Relaxed structures from a DFT study of CO2 adsorbed on bare TiN(100)

They can include metastable forms and reference structures, such as a clean host or a free molecule. Learned potentials proposed many of the starting structures, and made any amorphous part.

A slab (CN52O2Ti52), relaxed in rev-vdW-DF2 with the first 52 atoms held:
107
Lattice="10.7851 0 0 0 10.7851 0 0 0 23.0322" pbc="T T F"
N 0 0 5.007
Ti 2.074 0.415 5.007
N 4.148 0.829 5.007
Ti 6.222 1.245 5.007
N 8.297 1.659 5.007
Ti 10.37 2.074 5.007
N 1.659 2.489 5.007
Ti 3.733 2.904 5.007
N 5.807 3.319 5.007
Ti 7.881 3.733 5.007
N 9.955 4.148 5.007
Ti 1.245 4.563 5.007
N 3.319 4.978 5.007
Ti 5.393 5.393 5.007
N 7.466 5.807 5.007
Ti 9.54 6.222 5.007
N 0.829 6.637 5.007
Ti 2.904 7.052 5.007
N 4.978 7.466 5.007
Ti 7.052 7.881 5.007
N 9.126 8.297 5.007
Ti 0.415 8.711 5.007
N 2.489 9.126 5.007
Ti 4.563 9.54 5.007
N 6.637 9.955 5.007
Ti 8.711 10.37 5.007
Ti 0 0 7.122
N 2.074 0.415 7.122
Ti 4.148 0.829 7.122
N 6.222 1.245 7.122
Ti 8.297 1.659 7.122
N 10.37 2.074 7.122
Ti 1.659 2.489 7.122
N 3.733 2.904 7.122
Ti 5.807 3.319 7.122
N 7.881 3.733 7.122
Ti 9.955 4.148 7.122
N 1.245 4.563 7.122
Ti 3.319 4.978 7.122
N 5.393 5.393 7.122
Ti 7.466 5.807 7.122
N 9.54 6.222 7.122
Ti 0.829 6.637 7.122
N 2.904 7.052 7.122
Ti 4.978 7.466 7.122
N 7.052 7.881 7.122
Ti 9.126 8.297 7.122
N 0.415 8.711 7.122
Ti 2.489 9.126 7.122
N 4.563 9.54 7.122
Ti 6.637 9.955 7.122
N 8.711 10.37 7.122
Ti 2.072 0.409 9.228
Ti 6.229 1.247 9.223
N 8.297 1.659 9.246
Ti 10.363 2.071 9.223
Ti 3.735 2.91 9.229
Ti 7.879 3.722 9.221
N 9.958 4.146 9.245
Ti 1.261 4.566 9.24
Ti 5.37 5.386 9.238
N 7.465 5.805 9.245
Ti 9.544 6.218 9.226
N 0.826 6.637 9.237
Ti 2.904 7.052 9.208
N 4.981 7.467 9.237
Ti 7.048 7.885 9.226
N 9.127 8.299 9.245
Ti 0.437 8.718 9.238
Ti 4.546 9.537 9.24
N 6.635 9.958 9.245
Ti 8.713 10.381 9.221
N 0.002 0 9.252
N 4.149 0.833 9.252
N 1.659 2.485 9.252
N 5.805 3.319 9.252
N 3.317 4.976 9.296
N 2.491 9.128 9.296
Ti 4.16 0.849 11.245
Ti 8.296 1.659 11.243
Ti 1.648 2.469 11.245
Ti 5.822 3.323 11.247
Ti 9.953 4.128 11.236
Ti 7.492 5.795 11.235
Ti 0.692 6.619 11.219
Ti 5.115 7.484 11.219
Ti 9.101 8.307 11.235
Ti 6.64 9.975 11.236
Ti 10.77 10.781 11.247
N 2.904 7.052 11.35
N 2.068 0.423 11.422
N 6.231 1.245 11.388
N 10.361 2.074 11.389
N 3.74 2.895 11.422
N 7.88 3.725 11.389
N 1.227 4.565 11.377
Ti 3.327 4.86 11.369
N 5.404 5.399 11.374
N 9.525 6.215 11.4
N 7.067 7.889 11.4
N 0.403 8.704 11.374
Ti 2.48 9.243 11.371
N 4.58 9.539 11.377
N 8.713 10.378 11.389
C 2.904 7.053 12.76
O 3.126 5.918 13.311
O 2.68 8.189 13.309

A slab (CN52O2Ti52), relaxed in vdW-DF2 with the first 52 atoms held:
107
Lattice="11.0371 0 0 0 11.0371 0 0 0 23.5704" pbc="T T F"
N 0 0 5.124
Ti 2.122 0.424 5.124
N 4.245 0.849 5.124
Ti 6.367 1.274 5.124
N 8.491 1.698 5.124
Ti 10.613 2.122 5.124
N 1.698 2.547 5.124
Ti 3.821 2.972 5.124
N 5.943 3.396 5.124
Ti 8.065 3.821 5.124
N 10.188 4.245 5.124
Ti 1.274 4.67 5.124
N 3.396 5.094 5.124
Ti 5.519 5.519 5.124
N 7.641 5.943 5.124
Ti 9.763 6.367 5.124
N 0.849 6.792 5.124
Ti 2.972 7.217 5.124
N 5.094 7.641 5.124
Ti 7.217 8.065 5.124
N 9.339 8.491 5.124
Ti 0.424 8.915 5.124
N 2.547 9.339 5.124
Ti 4.67 9.763 5.124
N 6.792 10.188 5.124
Ti 8.915 10.613 5.124
Ti 0 0 7.288
N 2.122 0.424 7.288
Ti 4.245 0.849 7.288
N 6.367 1.274 7.288
Ti 8.491 1.698 7.288
N 10.613 2.122 7.288
Ti 1.698 2.547 7.288
N 3.821 2.972 7.288
Ti 5.943 3.396 7.288
N 8.065 3.821 7.288
Ti 10.188 4.245 7.288
N 1.274 4.67 7.288
Ti 3.396 5.094 7.288
N 5.519 5.519 7.288
Ti 7.641 5.943 7.288
N 9.763 6.367 7.288
Ti 0.849 6.792 7.288
N 2.972 7.217 7.288
Ti 5.094 7.641 7.288
N 7.217 8.065 7.288
Ti 9.339 8.491 7.288
N 0.424 8.915 7.288
Ti 2.547 9.339 7.288
N 4.67 9.763 7.288
Ti 6.792 10.188 7.288
N 8.915 10.613 7.288
Ti 2.12 0.417 9.442
Ti 6.376 1.278 9.438
Ti 10.604 2.117 9.438
Ti 3.823 2.979 9.443
Ti 8.063 3.807 9.434
Ti 9.768 6.363 9.438
Ti 2.972 7.217 9.427
Ti 7.212 8.07 9.438
Ti 8.917 10.626 9.434
N 0.002 -0.001 9.478
N 4.245 0.854 9.48
N 8.491 1.698 9.47
N 1.698 2.541 9.48
N 5.941 3.397 9.478
N 10.192 4.242 9.47
Ti 1.3 4.675 9.464
N 3.394 5.09 9.527
Ti 5.486 5.511 9.462
N 7.641 5.939 9.47
N 0.845 6.792 9.463
N 5.098 7.641 9.463
N 9.339 8.494 9.47
Ti 0.457 8.923 9.462
N 2.549 9.344 9.527
Ti 4.643 9.758 9.464
N 6.789 10.192 9.47
Ti 4.263 0.88 11.515
Ti 8.489 1.698 11.512
Ti 1.681 2.516 11.515
Ti 5.966 3.405 11.517
Ti 10.189 4.212 11.503
Ti 7.68 5.922 11.502
Ti 0.679 6.777 11.487
Ti 5.264 7.656 11.487
Ti 9.301 8.51 11.502
Ti 6.79 10.22 11.503
Ti 11.013 11.028 11.517
N 6.377 1.275 11.645
N 10.603 2.121 11.646
N 8.064 3.811 11.644
N 1.251 4.669 11.633
N 5.538 5.527 11.628
N 2.972 7.217 11.622
N 0.405 8.906 11.628
N 4.692 9.765 11.633
N 8.916 10.622 11.644
N 2.117 0.426 11.686
N 3.826 2.969 11.686
Ti 3.396 4.957 11.664
N 9.746 6.358 11.656
N 7.234 8.075 11.656
Ti 2.547 9.477 11.666
C 2.972 7.218 13.032
O 3.191 6.077 13.598
O 2.751 8.359 13.595
